Relaxed structures from a DFT study of interstitial H in amorphous Ga-Zn oxide (Ga:Zn = 1:1)

They can include metastable forms and reference structures, such as a clean host or a free molecule. Learned potentials proposed many of the starting structures, and made any amorphous part.

A periodic cell (Ga36HO90Zn36, charge +1), relaxed in r2SCAN:
163
Lattice="12.6926 0 0 0 12.6926 0 0 0 12.6926" pbc="T T T"
Zn 10.691 2.729 0.111
O 10.962 7.892 0.09
O 4.285 9.321 0.085
O 7.64 0.004 0.312
O 5.614 3.014 0.259
Ga 7.311 6.786 0.289
O 1.973 3.465 0.43
O 11.559 4.748 0.362
O 4.306 12.568 0.426
O 8.723 3.007 0.736
Zn 7.259 10.74 0.742
Ga 1.195 1.85 0.819
Ga 2.506 9.169 0.771
O 8.915 6.145 1.116
O 9.259 10.451 1.103
Ga 8.223 1.324 1.417
O 12.158 2.303 1.388
O 2.213 10.933 1.389
O 11.951 11.732 1.492
O 4.075 5.338 1.597
O 6.152 7.235 1.647
Ga 5.112 8.746 1.594
O 0.609 8.836 1.609
Ga 3.327 12.333 1.95
Ga 5.814 2.994 2.135
Zn 2.83 4.025 2.142
Ga 10.175 11.671 2.105
O 2.106 1.028 2.213
Zn 12.176 4.232 2.2
O 6.102 10.153 2.225
Ga 0.58 10.621 2.177
O 9.712 0.736 2.307
O 3.392 8.297 2.251
Zn 8.741 4.441 2.434
O 6.753 4.53 2.498
O 6.806 1.543 2.564
Zn 9.087 7.501 2.599
Ga 5.441 5.854 2.682
Ga 12.446 7.783 2.905
Zn 11.124 1.851 3.045
O 12.617 5.965 2.967
O 10.733 8.357 3.118
O 4.295 2.991 3.18
O 10.443 3.721 3.21
O 1.298 3.776 3.265
O 4.202 12.085 3.6
Zn 6.015 0.275 3.815
O 8.034 8.737 3.85
Zn 1.631 1.929 3.881
O 8.72 5.999 3.862
Ga 2.687 7.92 3.902
Ga 6.813 10.121 3.941
O 0.733 10.886 3.95
O 10.345 11.38 3.97
O 7.604 11.797 4.006
O 5.452 6.767 4.242
Ga 1.127 5.367 4.277
O 12.5 1.317 4.365
O 2.799 6.139 4.409
O 0.861 7.99 4.352
H 9.45 6.045 4.514
Zn 9.941 9.352 4.464
Zn 12.125 12.053 4.553
Zn 7.246 7.106 4.725
Ga 4.415 2.773 5.004
Zn 10.709 4.167 5.046
O 3.057 9.298 5.042
Ga 3.883 10.931 5.069
Ga 8.968 11.851 5.239
O 5.736 1.521 5.323
Zn 1.122 9.656 5.418
O 5.677 10.419 5.415
O 2.722 2.179 5.542
Zn 4.291 6.234 5.698
O 0.479 4.601 5.815
O 10.497 5.858 5.944
O 4.631 4.307 6.022
O 9.261 10.162 6.017
O 10.743 2.625 6.113
Ga 12.182 1.553 6.245
O 2.791 11.62 6.434
O 11.876 12.427 6.432
O 7.691 7.014 6.542
O 8.549 0.317 6.592
Zn 1.781 3.586 6.816
Zn 2.439 0.806 6.942
Ga 6.644 1.463 6.905
O 12.605 9.584 6.915
Zn 12.058 5.587 7.075
Ga 9.276 6.43 7.172
O 4.635 7.269 7.27
Zn 6.062 10.698 7.328
Zn 9.576 1.894 7.409
O 7.859 2.769 7.396
O 0.79 1.984 7.471
Ga 4.626 4.073 7.841
Ga 9.377 9.625 7.763
Ga 12.217 11.237 7.76
Zn 6.428 7.053 7.928
O 6.221 12.651 7.957
O 5.328 2.388 8.092
O 0.606 6.645 8.076
O 9.873 7.905 8.165
Ga 0.535 8.429 8.23
Ga 2.872 11.071 8.346
O 2.891 4.026 8.364
O 4.568 10.163 8.386
O 7.724 10.246 8.407
Zn 8.241 12.159 8.38
O 8.846 5.219 8.494
Ga 3.929 8.414 8.507
O 2.234 9.151 8.517
O 10.552 10.88 8.525
O 3.261 0.263 8.656
Ga 7.44 3.988 8.701
O 5.931 5.07 8.705
O 10.893 1.382 8.754
O 11.486 4.576 8.761
O 0.957 11.446 8.914
Ga 4.928 0.895 9.106
Zn 12.303 2.74 9.102
Zn 0.266 5.552 9.645
O 7.084 7.615 9.698
Ga 9.921 4.44 9.91
Zn 9.054 7.43 9.932
O 12.582 8.877 9.914
O 8.582 0.258 10.078
O 4.159 7.571 10.113
Ga 2.723 3.619 10.215
Zn 11.053 10.137 10.24
O 8.139 3.496 10.313
O 0.882 3.678 10.321
Zn 7.239 9.462 10.302
Ga 10.111 1.257 10.41
Zn 5.59 6.316 10.357
Ga 1.242 10.208 10.541
Zn 2.297 0.377 10.62
O 2.862 11.18 10.64
O 5.755 0.786 10.717
O 3.417 1.996 10.689
O 9.401 9.32 10.745
O 10.67 3.012 10.87
O 9.843 5.99 10.947
O 3.594 5.051 11.01
Zn 2.633 6.928 11.001
Ga 7.221 12.554 11.24
O 0.819 6.292 11.35
O 6.52 10.821 11.461
O 12.382 10.848 11.475
O 1.778 8.774 11.802
Zn 4.457 11.002 11.831
Zn 12.662 8.022 11.856
O 6.475 5.528 11.955
O 10.651 0.638 12.056
O 0.986 0.695 12.084
Zn 7.383 3.664 12.063
Zn 4.639 1.511 12.179
Zn 0.648 4.511 12.181
Ga 12.159 12.386 12.4
Zn 4.61 4.719 12.567
O 7.79 8.492 12.634
Ga 9.536 9.087 12.575
Ga 10.429 6.108 12.67

A periodic cell (Ga36HO90Zn36, charge +1), relaxed in HSE06:
163
Lattice="12.6926 0 0 0 12.6926 0 0 0 12.6926" pbc="T T T"
Zn 10.688 2.727 0.107
O 10.963 7.887 0.08
O 4.278 9.33 0.095
O 7.636 0.003 0.313
O 5.615 3.013 0.262
Ga 7.316 6.786 0.303
O 1.954 3.462 0.44
O 11.559 4.755 0.363
O 4.29 12.573 0.428
O 8.716 2.998 0.735
Zn 7.269 10.729 0.739
Ga 1.186 1.848 0.827
Ga 2.502 9.177 0.777
O 8.92 6.143 1.119
O 9.271 10.454 1.093
Ga 8.218 1.321 1.416
O 12.152 2.307 1.389
O 2.212 10.929 1.414
O 11.947 11.723 1.482
O 4.081 5.327 1.601
O 6.138 7.233 1.639
Ga 5.105 8.744 1.593
O 0.608 8.837 1.62
Ga 3.321 12.338 1.954
Ga 5.816 2.998 2.134
Zn 2.831 4.015 2.139
Ga 10.176 11.674 2.097
O 2.106 1.034 2.216
Zn 12.172 4.241 2.203
O 3.388 8.291 2.243
O 6.107 10.136 2.225
Ga 0.572 10.618 2.178
O 9.708 0.732 2.299
Zn 8.738 4.437 2.429
O 6.753 4.53 2.498
O 6.804 1.547 2.559
Zn 9.097 7.491 2.612
Ga 5.442 5.851 2.678
Ga 12.447 7.781 2.909
Zn 11.117 1.855 3.039
O 12.619 5.967 2.978
O 10.737 8.35 3.122
O 4.305 2.995 3.185
O 10.437 3.72 3.21
O 1.299 3.784 3.27
O 4.203 12.084 3.597
Zn 6.014 0.287 3.82
Zn 1.62 1.937 3.884
O 8.726 5.995 3.87
Ga 2.683 7.923 3.892
O 8.028 8.737 3.857
Ga 6.806 10.118 3.941
O 0.689 10.874 3.948
O 10.326 11.391 3.964
O 7.587 11.791 4.022
O 5.459 6.747 4.24
Ga 1.133 5.371 4.28
O 0.865 7.986 4.347
O 12.492 1.315 4.366
O 2.798 6.152 4.41
Zn 9.93 9.366 4.447
H 9.446 6.043 4.525
Zn 12.105 12.058 4.557
Zn 7.248 7.1 4.726
Ga 4.412 2.779 5.005
Zn 10.674 4.163 5.048
O 3.052 9.31 5.013
Ga 3.885 10.931 5.064
Ga 8.954 11.849 5.24
O 5.74 1.539 5.325
Zn 1.12 9.65 5.405
O 5.671 10.411 5.412
O 2.728 2.171 5.542
Zn 4.293 6.231 5.696
O 0.511 4.618 5.827
O 4.615 4.302 6.034
O 10.492 5.851 5.951
O 9.268 10.171 6.016
O 10.753 2.623 6.11
Ga 12.187 1.552 6.243
O 2.809 11.616 6.438
O 11.9 12.428 6.439
O 7.691 6.991 6.54
O 8.551 0.318 6.589
Zn 1.798 3.58 6.817
Zn 2.443 0.798 6.945
Ga 6.638 1.478 6.906
O 12.622 9.58 6.917
Zn 12.066 5.585 7.069
Ga 9.276 6.429 7.173
O 4.635 7.274 7.271
Zn 6.052 10.703 7.326
Zn 9.574 1.896 7.389
O 7.855 2.773 7.397
O 0.79 1.987 7.463
Ga 4.631 4.069 7.849
Ga 9.382 9.634 7.756
Ga 12.231 11.228 7.754
Zn 6.429 7.044 7.919
O 6.222 12.659 7.944
O 5.332 2.386 8.1
O 0.596 6.654 8.08
O 9.856 7.912 8.156
Ga 0.55 8.433 8.233
Ga 2.877 11.067 8.349
O 2.903 4.019 8.374
O 4.569 10.159 8.392
O 7.732 10.258 8.396
Zn 8.226 12.171 8.38
O 8.851 5.221 8.495
Ga 3.933 8.411 8.512
O 2.245 9.148 8.513
O 10.57 10.868 8.517
O 3.27 0.256 8.656
Ga 7.448 3.995 8.699
O 5.936 5.064 8.706
O 10.878 1.397 8.755
O 11.481 4.581 8.765
O 0.966 11.433 8.908
Ga 4.931 0.888 9.101
Zn 12.294 2.748 9.095
Zn 0.268 5.552 9.639
O 7.086 7.623 9.689
Ga 9.92 4.445 9.914
Zn 9.055 7.431 9.928
O 12.597 8.881 9.914
O 8.572 0.266 10.081
O 4.161 7.559 10.108
Ga 2.722 3.617 10.22
Zn 11.059 10.129 10.231
O 8.136 3.506 10.309
O 0.884 3.68 10.316
Zn 7.255 9.475 10.283
Ga 10.103 1.263 10.406
Zn 5.611 6.33 10.357
Ga 1.243 10.211 10.546
Zn 2.299 0.375 10.632
O 2.858 11.18 10.642
O 5.747 0.764 10.712
O 3.41 1.995 10.694
O 9.407 9.317 10.749
O 10.654 3.014 10.871
O 3.582 5.043 11.026
O 9.837 5.99 10.952
Zn 2.643 6.92 11.013
Ga 7.219 12.55 11.245
O 0.821 6.292 11.344
O 6.531 10.817 11.46
O 12.382 10.855 11.463
Zn 12.67 8.017 11.849
O 1.779 8.781 11.812
Zn 4.455 11.006 11.838
O 10.659 0.64 12.039
O 6.479 5.539 11.961
O 0.981 0.692 12.098
Zn 7.385 3.669 12.061
Zn 4.644 1.511 12.173
Zn 0.648 4.514 12.174
Ga 12.157 12.385 12.394
Zn 4.622 4.723 12.568
Ga 9.544 9.084 12.574
Ga 10.428 6.109 12.668
O 7.81 8.483 12.654

A periodic cell (Ga36HO90Zn36, charge +1), relaxed in r2SCAN:
163
Lattice="12.6926 0 0 0 12.6926 0 0 0 12.6926" pbc="T T T"
O 5.675 3.04 0.016
Ga 9.623 8.994 0.022
Zn 10.666 2.726 0.126
O 7.828 8.555 0.134
O 11.071 7.832 0.182
O 4.504 9.107 0.156
O 2.016 3.381 0.381
O 11.671 4.754 0.389
Ga 7.406 6.789 0.406
O 7.533 12.459 0.381
O 8.709 2.824 0.598
Ga 1.163 1.823 0.824
Ga 2.61 9.303 0.795
O 8.904 5.817 0.876
Zn 7.43 10.554 1.057
O 4.477 0.984 1.185
O 9.421 10.42 1.181
O 12.13 2.264 1.334
Ga 8.194 1.204 1.371
O 2.468 11.101 1.389
O 4.015 5.405 1.522
O 12.064 11.826 1.499
O 6.201 7.094 1.74
O 0.724 9.063 1.667
Ga 5.215 8.599 1.817
Ga 5.603 2.644 1.912
Zn 2.81 4.061 2.068
Ga 10.306 11.679 2.139
Ga 3.375 12.616 2.145
Zn 12.109 4.262 2.247
Ga 0.796 10.877 2.204
O 9.706 0.69 2.265
O 1.841 0.964 2.328
O 6.618 4.262 2.284
Zn 8.595 4.373 2.309
O 3.416 8.385 2.268
O 6.063 10.11 2.392
O 6.872 1.51 2.594
Ga 5.444 5.619 2.661
Ga 12.52 7.994 2.89
Zn 11.082 1.852 2.991
O 10.389 3.663 3.093
O 4.237 3.063 3.166
O 1.222 3.921 3.173
O 12.367 6.095 3.156
O 10.773 8.277 3.274
O 4.223 12.201 3.743
Zn 6.091 0.319 3.896
Zn 1.519 2.087 3.895
Zn 10.405 6.508 3.909
Ga 2.709 7.982 3.922
O 8.756 5.536 3.97
O 0.858 11.056 3.994
O 10.393 11.412 3.995
O 7.908 8.733 4.05
O 7.603 11.774 4.1
O 5.536 6.567 4.209
Ga 6.762 10.11 4.154
Ga 1.089 5.447 4.294
Zn 9.713 9.372 4.331
O 12.416 1.406 4.378
O 2.786 6.197 4.373
O 0.902 8.097 4.361
Zn 7.423 6.891 4.514
Zn 12.15 12.11 4.612
Zn 9.923 4.166 4.949
Ga 4.391 2.811 4.973
O 3.099 9.342 5.066
Ga 3.852 11.001 5.107
Ga 9.009 11.904 5.281
O 5.711 1.583 5.375
Zn 1.148 9.76 5.447
O 2.685 2.205 5.513
O 5.61 10.522 5.574
Zn 4.334 6.247 5.651
O 0.625 4.63 5.841
O 10.586 5.941 5.894
O 4.561 4.32 6.045
O 9.322 10.235 6.022
O 10.594 2.803 6.105
Ga 12.053 1.728 6.199
O 7.71 6.965 6.433
O 2.644 11.627 6.412
O 11.768 12.562 6.454
O 8.509 0.36 6.641
Zn 1.852 3.607 6.845
Zn 2.309 0.839 6.876
O 12.581 9.7 6.924
Ga 6.593 1.542 6.97
Zn 12.06 5.445 7.032
Ga 9.324 6.534 7.079
O 4.666 7.369 7.206
Zn 9.526 1.942 7.425
O 0.702 2.044 7.436
O 7.825 2.869 7.376
Zn 6.046 10.806 7.428
Ga 9.382 9.699 7.741
Zn 6.477 7.111 7.819
Ga 12.125 11.346 7.766
Ga 4.651 4.148 7.862
O 6.15 0.046 8.031
O 0.486 6.678 8.069
O 9.895 7.989 8.122
O 5.33 2.465 8.198
Ga 0.48 8.461 8.184
O 2.224 9.178 8.332
Ga 2.683 11.096 8.262
O 2.913 4.104 8.382
O 7.736 10.321 8.426
Zn 8.2 12.25 8.442
O 8.951 5.329 8.455
Ga 3.904 8.436 8.456
O 3.149 0.282 8.589
O 4.523 10.272 8.558
O 10.522 10.922 8.611
Ga 7.51 4.146 8.661
O 11.531 4.492 8.721
O 5.965 5.172 8.667
O 10.779 1.369 8.787
O 0.872 11.513 8.936
Ga 4.768 1.006 9.148
Zn 12.284 2.682 9.133
Zn 0.229 5.568 9.637
O 7.191 7.606 9.61
Ga 9.995 4.439 9.886
Zn 9.158 7.33 9.861
O 12.655 8.888 9.933
O 4.186 7.664 10.091
O 8.373 0.357 10.178
Ga 2.731 3.676 10.207
O 8.209 3.629 10.27
O 0.896 3.659 10.319
Zn 5.688 6.447 10.341
Zn 7.483 9.398 10.278
Zn 11.055 10.094 10.274
Zn 2.152 0.409 10.47
Ga 9.997 1.276 10.451
O 3.445 1.994 10.524
Zn 4.683 10.94 10.472
Ga 1.209 10.214 10.614
O 2.794 11.195 10.597
O 5.39 0.295 10.767
O 10.163 6.026 10.85
O 10.698 2.992 10.883
O 9.466 9.208 10.853
O 3.622 5.076 11.005
Zn 2.706 6.896 10.999
O 0.891 6.286 11.324
O 6.415 10.617 11.277
Ga 7.079 12.394 11.32
O 12.369 10.828 11.522
O 6.505 5.659 11.926
Zn 0.036 7.976 11.862
O 1.856 8.816 11.871
O 10.587 0.553 12.025
O 0.994 0.69 12.037
Zn 4.51 1.577 12.096
Zn 7.443 3.761 12.054
Zn 0.689 4.479 12.169
H 5.108 9.641 12.306
Ga 12.142 12.411 12.377
Zn 4.729 4.794 12.545
Ga 10.479 6.056 12.664

A periodic cell (Ga36HO90Zn36, charge +1), relaxed in HSE06:
163
Lattice="12.6926 0 0 0 12.6926 0 0 0 12.6926" pbc="T T T"
O 5.676 3.041 0.024
Ga 9.621 8.992 0.021
Zn 10.662 2.719 0.12
O 7.836 8.548 0.139
O 11.064 7.83 0.173
O 4.51 9.149 0.156
O 1.998 3.378 0.394
O 11.668 4.761 0.389
Ga 7.405 6.789 0.412
O 7.533 12.459 0.377
O 8.705 2.813 0.592
Ga 1.154 1.822 0.833
Ga 2.612 9.319 0.794
O 8.901 5.82 0.872
Zn 7.437 10.555 1.063
O 4.467 0.985 1.188
O 9.426 10.415 1.182
O 12.124 2.266 1.336
Ga 8.19 1.204 1.367
O 2.46 11.102 1.406
O 4.019 5.394 1.524
O 12.059 11.816 1.491
O 6.189 7.098 1.732
O 0.72 9.06 1.67
Ga 5.214 8.604 1.803
Ga 5.607 2.651 1.916
Zn 2.812 4.051 2.07
Ga 10.304 11.682 2.13
Zn 12.109 4.265 2.246
O 3.418 8.386 2.248
Ga 0.785 10.868 2.204
Ga 3.37 12.623 2.15
O 9.703 0.687 2.252
O 1.843 0.972 2.333
O 6.62 4.265 2.284
Zn 8.598 4.389 2.319
O 6.073 10.096 2.395
O 6.868 1.507 2.584
Ga 5.445 5.617 2.654
Ga 12.518 7.992 2.89
Zn 11.073 1.856 2.989
O 10.392 3.667 3.098
O 4.248 3.065 3.171
O 1.224 3.928 3.181
O 12.376 6.098 3.156
O 10.784 8.275 3.296
O 4.221 12.198 3.741
Zn 6.088 0.33 3.899
Zn 1.505 2.091 3.9
Zn 10.425 6.506 3.93
Ga 2.71 7.986 3.901
O 8.771 5.54 3.977
O 0.82 11.04 3.988
O 10.37 11.425 3.987
O 7.898 8.739 4.074
O 7.583 11.769 4.12
O 5.546 6.542 4.207
Ga 6.75 10.107 4.16
Ga 1.099 5.458 4.29
O 0.909 8.085 4.348
Zn 9.701 9.383 4.315
O 12.406 1.402 4.382
O 2.79 6.211 4.362
Zn 7.426 6.886 4.519
Zn 12.129 12.111 4.61
Ga 4.386 2.815 4.976
Zn 9.925 4.16 4.954
O 3.093 9.352 5.032
Ga 3.849 11.002 5.104
Ga 8.994 11.898 5.283
O 5.711 1.597 5.378
Zn 1.142 9.744 5.428
O 2.688 2.199 5.514
Zn 4.335 6.244 5.644
O 5.597 10.513 5.575
O 0.653 4.666 5.849
O 10.587 5.933 5.908
O 9.341 10.242 6.02
O 10.6 2.788 6.098
O 4.542 4.316 6.055
Ga 12.053 1.714 6.204
O 7.713 6.943 6.436
O 2.659 11.625 6.418
O 11.799 12.552 6.463
O 8.51 0.357 6.638
Zn 1.859 3.605 6.837
Zn 2.309 0.835 6.882
O 12.6 9.685 6.926
Ga 6.579 1.552 6.975
Zn 12.075 5.46 7.035
Ga 9.323 6.528 7.084
O 4.665 7.374 7.206
Zn 9.518 1.942 7.407
O 0.701 2.05 7.429
O 7.812 2.866 7.384
Zn 6.037 10.812 7.426
Ga 9.389 9.705 7.733
Zn 6.477 7.104 7.81
Ga 12.141 11.326 7.76
Ga 4.648 4.144 7.869
O 6.148 0.053 8.027
O 0.493 6.686 8.082
O 9.88 7.991 8.114
O 5.322 2.463 8.204
Ga 0.498 8.463 8.195
O 2.237 9.175 8.336
Ga 2.687 11.092 8.262
O 2.917 4.089 8.389
O 7.744 10.327 8.411
Zn 8.183 12.257 8.439
O 8.949 5.324 8.454
Ga 3.907 8.43 8.46
O 3.156 0.275 8.592
O 4.523 10.266 8.562
O 10.544 10.904 8.602
Ga 7.509 4.148 8.66
O 11.524 4.505 8.729
O 5.964 5.165 8.664
O 10.766 1.383 8.784
O 0.882 11.497 8.93
Zn 12.27 2.696 9.124
Ga 4.763 1.007 9.152
Zn 0.23 5.569 9.642
O 7.191 7.615 9.601
Ga 9.987 4.442 9.89
Zn 9.159 7.336 9.857
O 12.668 8.89 9.937
O 4.181 7.646 10.086
O 8.374 0.353 10.18
Ga 2.726 3.664 10.207
O 8.2 3.639 10.267
O 0.895 3.66 10.318
Zn 5.707 6.46 10.338
Zn 7.496 9.41 10.262
Zn 11.062 10.088 10.27
Ga 9.996 1.276 10.444
Zn 2.163 0.402 10.488
O 3.443 1.987 10.53
Zn 4.684 10.943 10.463
Ga 1.212 10.215 10.616
O 2.793 11.195 10.603
O 5.399 0.299 10.763
O 10.681 2.993 10.879
O 10.142 6.023 10.857
O 9.469 9.211 10.856
O 3.606 5.057 11.016
Zn 2.711 6.875 11.004
O 0.889 6.29 11.329
O 6.42 10.621 11.265
Ga 7.082 12.392 11.319
O 12.374 10.834 11.513
O 6.501 5.669 11.93
Zn 0.047 7.98 11.872
O 1.859 8.828 11.88
O 10.601 0.554 12.007
O 0.993 0.687 12.051
Zn 4.529 1.576 12.099
Zn 7.444 3.761 12.056
Zn 0.688 4.482 12.168
H 5.123 9.669 12.309
Ga 12.145 12.408 12.373
Zn 4.733 4.795 12.543
Ga 10.476 6.056 12.663

A periodic cell (Ga36HO90Zn36, charge -1), relaxed in r2SCAN:
163
Lattice="12.6926 0 0 0 12.6926 0 0 0 12.6926" pbc="T T T"
Zn 10.675 2.679 0.146
O 10.996 7.854 0.13
O 4.305 9.381 0.099
O 5.598 3.02 0.232
O 7.546 12.671 0.348
O 1.982 3.422 0.391
O 11.625 4.758 0.423
Ga 7.359 6.749 0.386
O 4.298 12.593 0.434
O 8.69 2.932 0.669
Ga 1.172 1.828 0.795
Ga 2.528 9.207 0.765
Zn 7.289 10.702 0.764
O 8.888 5.865 0.921
O 9.284 10.455 0.948
Ga 8.188 1.294 1.414
O 12.151 2.256 1.38
O 2.245 10.96 1.4
O 12.039 11.76 1.386
O 3.999 5.375 1.555
O 6.092 7.241 1.615
Ga 5.145 8.797 1.605
O 0.616 8.906 1.638
Ga 10.249 11.63 1.945
Ga 3.339 12.371 1.965
O 9.737 0.678 2.14
Ga 5.79 2.996 2.107
Zn 2.814 4.009 2.092
O 2.099 1.054 2.206
O 3.413 8.337 2.247
Ga 0.616 10.706 2.213
Zn 12.118 4.194 2.274
Zn 8.696 4.455 2.335
O 6.143 10.171 2.28
O 6.68 4.562 2.372
O 6.807 1.579 2.594
Ga 5.372 5.867 2.647
Ga 12.493 7.883 2.933
Zn 11.051 1.772 3.048
O 10.393 3.609 3.146
O 4.278 3.015 3.174
O 1.257 3.847 3.212
O 12.376 5.999 3.21
O 10.761 8.185 3.346
O 4.201 12.153 3.615
O 10.496 11.148 3.686
Zn 6.05 0.299 3.87
Zn 1.577 1.968 3.861
Ga 2.738 7.961 3.907
Zn 10.402 6.475 4.023
Ga 6.826 10.168 4.048
O 0.806 11.033 3.972
O 7.631 11.845 4.036
O 8.762 5.499 4.055
O 7.926 8.748 4.094
O 5.522 6.691 4.238
O 12.471 1.351 4.349
Ga 1.13 5.386 4.309
Zn 9.715 9.45 4.288
O 2.815 6.164 4.351
O 0.93 8.057 4.354
Zn 7.432 6.909 4.53
Zn 11.995 12.033 4.552
H 9.958 0.711 4.79
Ga 4.394 2.767 5.002
Zn 9.938 4.111 5.006
O 3.11 9.339 5.039
Ga 3.873 11.001 5.075
Ga 9.057 12.176 5.192
O 5.732 1.561 5.362
Zn 1.166 9.757 5.405
O 2.704 2.142 5.506
O 5.65 10.573 5.464
Zn 4.329 6.235 5.665
O 0.672 4.615 5.873
O 4.534 4.3 6.045
O 10.583 5.907 5.957
O 9.382 10.473 5.958
Ga 12.104 1.659 6.178
O 10.715 2.838 6.194
O 7.658 6.885 6.448
O 2.723 11.607 6.436
O 11.993 12.496 6.432
O 8.353 0.429 6.747
Zn 1.899 3.562 6.841
Zn 2.306 0.778 6.911
O 12.66 9.62 6.911
Ga 6.651 1.505 6.958
Zn 12.071 5.389 7.048
Ga 9.296 6.545 7.093
O 4.6 7.294 7.25
O 7.837 2.938 7.318
Zn 9.525 1.937 7.395
O 0.744 2.027 7.427
Zn 6.036 10.77 7.364
Ga 9.391 9.803 7.65
Ga 12.243 11.274 7.746
Zn 6.432 7.125 7.828
Ga 4.656 4.117 7.872
O 6.092 0.002 8.012
O 0.543 6.617 8.049
O 9.838 8.057 8.04
O 5.355 2.443 8.156
Ga 0.507 8.397 8.199
O 2.925 4.043 8.41
O 4.526 10.16 8.363
O 7.726 10.3 8.395
Ga 2.866 11.093 8.353
O 8.935 5.362 8.487
Ga 3.911 8.411 8.523
O 10.604 10.93 8.545
Zn 8.096 12.224 8.454
O 3.193 0.3 8.629
Ga 7.504 4.153 8.64
O 2.2 9.126 8.615
O 10.849 1.416 8.74
O 5.951 5.159 8.682
O 11.512 4.507 8.756
O 0.975 11.453 8.917
Ga 4.84 0.971 9.147
Zn 12.328 2.702 9.068
Zn 0.25 5.549 9.635
O 7.138 7.643 9.603
Zn 9.132 7.423 9.83
Ga 9.966 4.459 9.908
O 12.57 8.82 9.9
O 8.52 0.34 10.121
O 4.186 7.568 10.121
Ga 2.717 3.618 10.242
Zn 11.067 10.108 10.224
O 0.877 3.641 10.32
O 8.164 3.63 10.266
Zn 7.334 9.444 10.321
Ga 10.101 1.275 10.403
Zn 5.706 6.419 10.353
Ga 1.29 10.132 10.49
Zn 2.28 0.36 10.56
O 3.451 1.985 10.633
O 2.887 11.166 10.618
O 5.675 0.688 10.743
O 9.44 9.264 10.736
O 10.645 3.017 10.917
O 10.067 6.053 10.863
O 3.553 5.046 11.044
Zn 2.662 6.893 11.014
O 0.832 6.266 11.332
Ga 7.185 12.54 11.271
O 12.442 10.806 11.418
O 6.548 10.785 11.458
Zn 12.649 7.984 11.81
O 1.789 8.739 11.818
Zn 4.489 11.043 11.813
O 6.462 5.561 11.948
O 10.687 0.574 11.985
O 1.017 0.706 12.024
Zn 7.428 3.744 12.052
Zn 4.622 1.527 12.182
Zn 0.64 4.485 12.174
Ga 12.216 12.358 12.303
Zn 4.655 4.766 12.553
O 7.782 8.43 12.564
Ga 9.534 8.983 12.578
Ga 10.445 6.07 12.665
